Relaxed structures from a DFT study of these cases:
- the reaction Hf* + 4 F* + 3 SiH4(g) → Hf vacancy + HfH3F(g) + 3 SiH3F(g) at a top Hf atom (originally bonded to 5 F and 1 O) on amorphous HfO2 with 6.7 F per nm²
- the reaction Hf* + 4 F* + 3 H2(g) → Hf vacancy + HfH3F(g) + 3 HF(g) at a top Hf atom (originally bonded to 5 F and 1 O) on amorphous HfO2 with 6.7 F per nm²
- the reaction HfH2* + F* + SiH4(g) → HfH3* + SiH3F(g) at a top Hf atom (originally bonded to 5 F and 1 O) on amorphous HfO2 with 6.7 F per nm²
- a top Hf atom (originally bonded to 5 F and 1 O) carrying 2 H (the surface has 2 F fewer) on amorphous HfO2 with 6.7 F per nm²
- a top Hf atom (originally bonded to 5 F and 1 O) carrying 3 H (the surface has 3 F fewer) on amorphous HfO2 with 6.7 F per nm²
- the reaction Hf* + 4 F* → Hf vacancy + HfF4(g) at a top Hf atom (originally bonded to 5 F and 1 O) on amorphous HfO2 with 6.7 F per nm²
- the reaction HfH2* + F* + H2(g) → HfH3* + HF(g) at a top Hf atom (originally bonded to 5 F and 1 O) on amorphous HfO2 with 6.7 F per nm²
- the reaction HfH3* + F* → Hf vacancy + HfH3F(g) at a top Hf atom (originally bonded to 5 F and 1 O) on amorphous HfO2 with 6.7 F per nm²

They can include metastable forms and reference structures, such as a clean host or a free molecule. Learned potentials proposed many of the starting structures, and made any amorphous part.

A slab (F5H9Hf28O55), relaxed in r2SCAN+rVV10 with the first 49 atoms held:
97
Lattice="11.0452 0 0 -0.3012 10.8186 0 0 0 32.5" pbc="T T F"
H 3.936 6.808 6
O 4.147 7.473 6.655
H 0.503 1.544 7.021
H 2.618 3.776 7.005
O 1.034 0.885 7.479
O 1.971 3.436 7.627
H 6.892 8.544 7.691
O 1.544 9.102 7.869
O 9.528 8.735 8.066
Hf 3.057 7.979 8.209
H 4.377 10.627 8.22
O 2.018 6.307 8.3
O 4.565 9.685 8.312
O 6.901 8.257 8.61
Hf -0.088 9.996 8.559
O 10.165 4.413 8.75
Hf 2.333 1.742 8.914
O 4.261 1.958 8.916
Hf 1.026 4.792 8.981
H 6.879 6.044 8.958
O 9.872 0.572 9.287
O 6.962 5.309 9.578
O 7.571 2.533 9.751
Hf 8.725 8.243 9.782
O 1.72 0.124 9.932
Hf 5.617 9.168 10.042
O 1.548 3.061 10.13
Hf 8.717 4.309 10.109
O 3.958 7.954 10.117
Hf 5.618 2.347 10.356
O 9.403 6.454 10.389
O 10.53 9.066 10.431
O 5.564 0.263 10.567
Hf 8.797 1.012 10.78
O 7.66 9.826 10.836
O 0.983 5.385 10.872
O 5.046 4.194 10.951
O 6.887 7.56 10.973
O 9.74 2.813 11.216
Hf 6.206 5.764 11.69
O 1.466 8.172 11.661
Hf 0.733 10.249 11.7
Hf -0.152 6.857 11.828
Hf 0.517 3.438 11.92
O 7.726 4.499 11.956
O 4.279 2.079 12.061
O 6.846 1.814 12.203
Hf 3.387 7.977 12.179
O 5.192 9.052 12.168
O 9.941 0.182 12.272
O 0.969 1.494 12.356
O 4.179 6.142 12.357
O 10.306 5.042 12.62
O 2.767 10.199 12.583
Hf 5.157 0.324 12.652
Hf 7.385 8.707 12.747
Hf 4.042 3.965 12.824
O 9.4 8.104 12.828
O 2.052 4.073 13.18
O 6.813 6.85 13.397
O 6.704 10.461 13.509
Hf 7.397 3.169 13.61
O 5.786 4.4 13.674
O 0.41 9.887 13.734
O 0.415 6.855 13.938
Hf 10.735 1.055 14.003
O 2.987 8.095 14.226
O 8.802 1.767 14.342
O -0.038 3.139 14.269
O 3.807 2.713 14.538
O 4.45 0.103 14.556
Hf 10.323 5.13 14.606
O 8.338 4.718 14.742
Hf 10.122 8.603 14.778
Hf 2.227 10.108 14.76
O 7.859 8.672 14.917
O 1.539 1.172 15.032
O 6.41 1.894 14.968
Hf 1.929 3.289 15.125
Hf 7.791 0.212 15.185
Hf 7.489 6.566 15.222
O 3.35 5.172 15.282
Hf 1.936 6.857 15.401
O 9.521 10.508 15.366
O 9.486 6.812 15.634
O 0.889 5.025 15.845
Hf 4.646 1.599 15.917
H 5.643 7.093 15.854
O 0.975 8.604 15.869
F 3.358 0.019 16.645
Hf 4.733 5.483 16.617
F 6.44 0.169 16.729
H 6.752 5.451 16.654
F 5.271 3.499 16.779
F 2.895 2.643 16.86
F 3.336 7.086 16.937
H 4.246 5.284 18.364

A slab (F5H9Hf28O55), relaxed in r2SCAN+rVV10 with the first 49 atoms held:
97
Lattice="11.0452 0 0 -0.3012 10.8186 0 0 0 32.5" pbc="T T F"
H 3.936 6.808 6
O 4.147 7.473 6.655
H 0.503 1.544 7.021
H 2.618 3.776 7.005
O 1.034 0.885 7.479
O 1.971 3.436 7.627
H 6.892 8.544 7.691
O 1.544 9.102 7.869
O 9.528 8.735 8.066
Hf 3.057 7.979 8.209
H 4.377 10.627 8.22
O 2.018 6.307 8.3
O 4.565 9.685 8.312
O 6.901 8.257 8.61
Hf -0.088 9.996 8.559
O 10.165 4.413 8.75
Hf 2.333 1.742 8.914
O 4.261 1.958 8.916
Hf 1.026 4.792 8.981
H 6.879 6.044 8.958
O 9.872 0.572 9.287
O 6.962 5.309 9.578
O 7.571 2.533 9.751
Hf 8.725 8.243 9.782
O 1.72 0.124 9.932
Hf 5.617 9.168 10.042
O 1.548 3.061 10.13
Hf 8.717 4.309 10.109
O 3.958 7.954 10.117
Hf 5.618 2.347 10.356
O 9.403 6.454 10.389
O 10.53 9.066 10.431
O 5.564 0.263 10.567
Hf 8.797 1.012 10.78
O 7.66 9.826 10.836
O 0.983 5.385 10.872
O 5.046 4.194 10.951
O 6.887 7.56 10.973
O 9.74 2.813 11.216
Hf 6.206 5.764 11.69
O 1.466 8.172 11.661
Hf 0.733 10.249 11.7
Hf -0.152 6.857 11.828
Hf 0.517 3.438 11.92
O 7.726 4.499 11.956
O 4.279 2.079 12.061
O 6.846 1.814 12.203
Hf 3.387 7.977 12.179
O 5.192 9.052 12.168
O 9.94 0.179 12.272
O 0.969 1.492 12.355
O 4.179 6.141 12.356
O 10.305 5.04 12.616
O 2.769 10.196 12.583
Hf 5.15 0.321 12.654
Hf 7.387 8.713 12.746
Hf 4.041 3.964 12.824
O 9.399 8.105 12.832
O 2.053 4.078 13.179
O 6.807 6.855 13.399
O 6.701 10.463 13.511
Hf 7.395 3.167 13.612
O 5.785 4.402 13.675
O 0.413 9.885 13.736
O 0.406 6.855 13.933
Hf 10.733 1.053 14.002
O 3.001 8.09 14.223
O 8.8 1.765 14.345
O -0.042 3.138 14.258
O 3.804 2.72 14.543
O 4.449 0.105 14.56
Hf 10.323 5.133 14.602
O 8.337 4.724 14.736
Hf 10.134 8.599 14.782
Hf 2.227 10.102 14.768
O 7.856 8.673 14.918
O 1.535 1.169 15.031
O 6.409 1.901 14.978
Hf 1.92 3.283 15.121
Hf 7.791 0.21 15.189
Hf 7.489 6.571 15.214
O 3.351 5.189 15.284
Hf 1.968 6.831 15.382
O 9.522 10.503 15.365
O 9.481 6.811 15.634
O 0.886 5.018 15.84
Hf 4.643 1.607 15.923
H 5.632 7.113 15.902
O 1 8.595 15.865
H 6.707 5.395 16.571
Hf 4.737 5.512 16.643
F 3.356 0.033 16.652
F 6.443 0.164 16.731
F 5.225 3.48 16.825
H 3.353 7.018 16.84
F 2.861 2.658 16.864
F 4.475 5.538 18.515

A slab (F5H9Hf28O55), relaxed in r2SCAN+rVV10 with the first 49 atoms held:
97
Lattice="11.0452 0 0 -0.3012 10.8186 0 0 0 32.5" pbc="T T F"
H 3.936 6.808 6
O 4.147 7.473 6.655
H 0.503 1.544 7.021
H 2.618 3.776 7.005
O 1.034 0.885 7.479
O 1.971 3.436 7.627
H 6.892 8.544 7.691
O 1.544 9.102 7.869
O 9.528 8.735 8.066
Hf 3.057 7.979 8.209
H 4.377 10.627 8.22
O 2.018 6.307 8.3
O 4.565 9.685 8.312
O 6.901 8.257 8.61
Hf -0.088 9.996 8.559
O 10.165 4.413 8.75
Hf 2.333 1.742 8.914
O 4.261 1.958 8.916
Hf 1.026 4.792 8.981
H 6.879 6.044 8.958
O 9.872 0.572 9.287
O 6.962 5.309 9.578
O 7.571 2.533 9.751
Hf 8.725 8.243 9.782
O 1.72 0.124 9.932
Hf 5.617 9.168 10.042
O 1.548 3.061 10.13
Hf 8.717 4.309 10.109
O 3.958 7.954 10.117
Hf 5.618 2.347 10.356
O 9.403 6.454 10.389
O 10.53 9.066 10.431
O 5.564 0.263 10.567
Hf 8.797 1.012 10.78
O 7.66 9.826 10.836
O 0.983 5.385 10.872
O 5.046 4.194 10.951
O 6.887 7.56 10.973
O 9.74 2.813 11.216
Hf 6.206 5.764 11.69
O 1.466 8.172 11.661
Hf 0.733 10.249 11.7
Hf -0.152 6.857 11.828
Hf 0.517 3.438 11.92
O 7.726 4.499 11.956
O 4.279 2.079 12.061
O 6.846 1.814 12.203
Hf 3.387 7.977 12.179
O 5.192 9.052 12.168
O 9.94 0.181 12.271
O 0.969 1.492 12.355
O 4.181 6.142 12.357
O 10.303 5.042 12.618
O 2.769 10.198 12.582
Hf 5.157 0.323 12.652
Hf 7.389 8.705 12.745
Hf 4.04 3.963 12.82
O 9.404 8.115 12.832
O 2.051 4.07 13.177
O 6.845 6.84 13.387
O 6.705 10.457 13.517
Hf 7.396 3.177 13.609
O 5.781 4.395 13.673
O 0.414 9.888 13.736
O 0.409 6.856 13.932
Hf 10.731 1.054 14
O 2.986 8.093 14.222
O 8.799 1.772 14.345
O -0.046 3.138 14.258
O 3.804 2.722 14.545
O 4.45 0.108 14.558
Hf 10.314 5.136 14.605
O 8.322 4.734 14.75
Hf 10.136 8.6 14.782
Hf 2.229 10.103 14.762
O 7.848 8.656 14.93
O 1.532 1.171 15.031
O 6.409 1.906 14.979
Hf 1.915 3.283 15.12
Hf 7.785 0.225 15.189
Hf 7.486 6.595 15.236
O 3.332 5.183 15.276
Hf 1.957 6.842 15.394
O 9.512 10.502 15.359
O 9.496 6.818 15.632
H 5.522 7.005 15.663
O 0.881 5.019 15.836
Hf 4.639 1.603 15.922
O 0.994 8.6 15.871
F 3.355 0.025 16.648
Hf 4.7 5.476 16.62
F 6.432 0.169 16.731
F 5.242 3.486 16.832
H 3.388 7.027 16.83
F 2.874 2.646 16.859
F 6.809 5.598 16.934
H 4.018 5.45 18.308

A slab (F5H9Hf28O55), relaxed in r2SCAN+rVV10 with the first 49 atoms held:
97
Lattice="11.0452 0 0 -0.3012 10.8186 0 0 0 32.5" pbc="T T F"
H 3.936 6.808 6
O 4.147 7.473 6.655
H 0.503 1.544 7.021
H 2.618 3.776 7.005
O 1.034 0.885 7.479
O 1.971 3.436 7.627
H 6.892 8.544 7.691
O 1.544 9.102 7.869
O 9.528 8.735 8.066
Hf 3.057 7.979 8.209
H 4.377 10.627 8.22
O 2.018 6.307 8.3
O 4.565 9.685 8.312
O 6.901 8.257 8.61
Hf -0.088 9.996 8.559
O 10.165 4.413 8.75
Hf 2.333 1.742 8.914
O 4.261 1.958 8.916
Hf 1.026 4.792 8.981
H 6.879 6.044 8.958
O 9.872 0.572 9.287
O 6.962 5.309 9.578
O 7.571 2.533 9.751
Hf 8.725 8.243 9.782
O 1.72 0.124 9.932
Hf 5.617 9.168 10.042
O 1.548 3.061 10.13
Hf 8.717 4.309 10.109
O 3.958 7.954 10.117
Hf 5.618 2.347 10.356
O 9.403 6.454 10.389
O 10.53 9.066 10.431
O 5.564 0.263 10.567
Hf 8.797 1.012 10.78
O 7.66 9.826 10.836
O 0.983 5.385 10.872
O 5.046 4.194 10.951
O 6.887 7.56 10.973
O 9.74 2.813 11.216
Hf 6.206 5.764 11.69
O 1.466 8.172 11.661
Hf 0.733 10.249 11.7
Hf -0.152 6.857 11.828
Hf 0.517 3.438 11.92
O 7.726 4.499 11.956
O 4.279 2.079 12.061
O 6.846 1.814 12.203
Hf 3.387 7.977 12.179
O 5.192 9.052 12.168
O 9.941 0.179 12.272
O 0.969 1.491 12.356
O 4.182 6.144 12.353
O 10.309 5.042 12.615
O 2.77 10.198 12.584
Hf 5.148 0.321 12.652
Hf 4.045 3.972 12.829
O 9.4 8.103 12.83
Hf 7.386 8.712 12.75
O 2.052 4.063 13.167
O 6.806 6.851 13.404
O 6.702 10.464 13.511
Hf 7.401 3.163 13.609
O 5.793 4.403 13.679
O 0.413 9.89 13.736
O 0.414 6.853 13.937
Hf 10.738 1.054 14.004
O 3.003 8.098 14.233
O 8.806 1.762 14.342
O -0.034 3.139 14.261
O 3.811 2.702 14.528
O 4.457 0.101 14.561
Hf 10.336 5.13 14.601
O 8.358 4.71 14.718
Hf 10.126 8.599 14.781
Hf 2.23 10.109 14.767
O 7.855 8.663 14.916
O 1.542 1.179 15.039
O 6.421 1.905 14.987
Hf 1.933 3.295 15.112
Hf 7.794 0.206 15.19
O 3.352 5.171 15.201
Hf 7.492 6.536 15.208
Hf 1.949 6.846 15.396
O 9.522 10.501 15.366
O 9.479 6.802 15.633
O 0.897 5.017 15.846
Hf 4.65 1.618 15.914
O 0.981 8.604 15.861
H 5.673 7.033 15.977
H 6.692 5.227 16.462
F 3.354 0.045 16.65
H 5.253 3.499 16.638
Hf 4.746 5.397 16.584
F 6.454 0.16 16.733
F 2.933 2.704 16.864
F 3.251 6.964 16.989
F 4.574 5.228 18.458
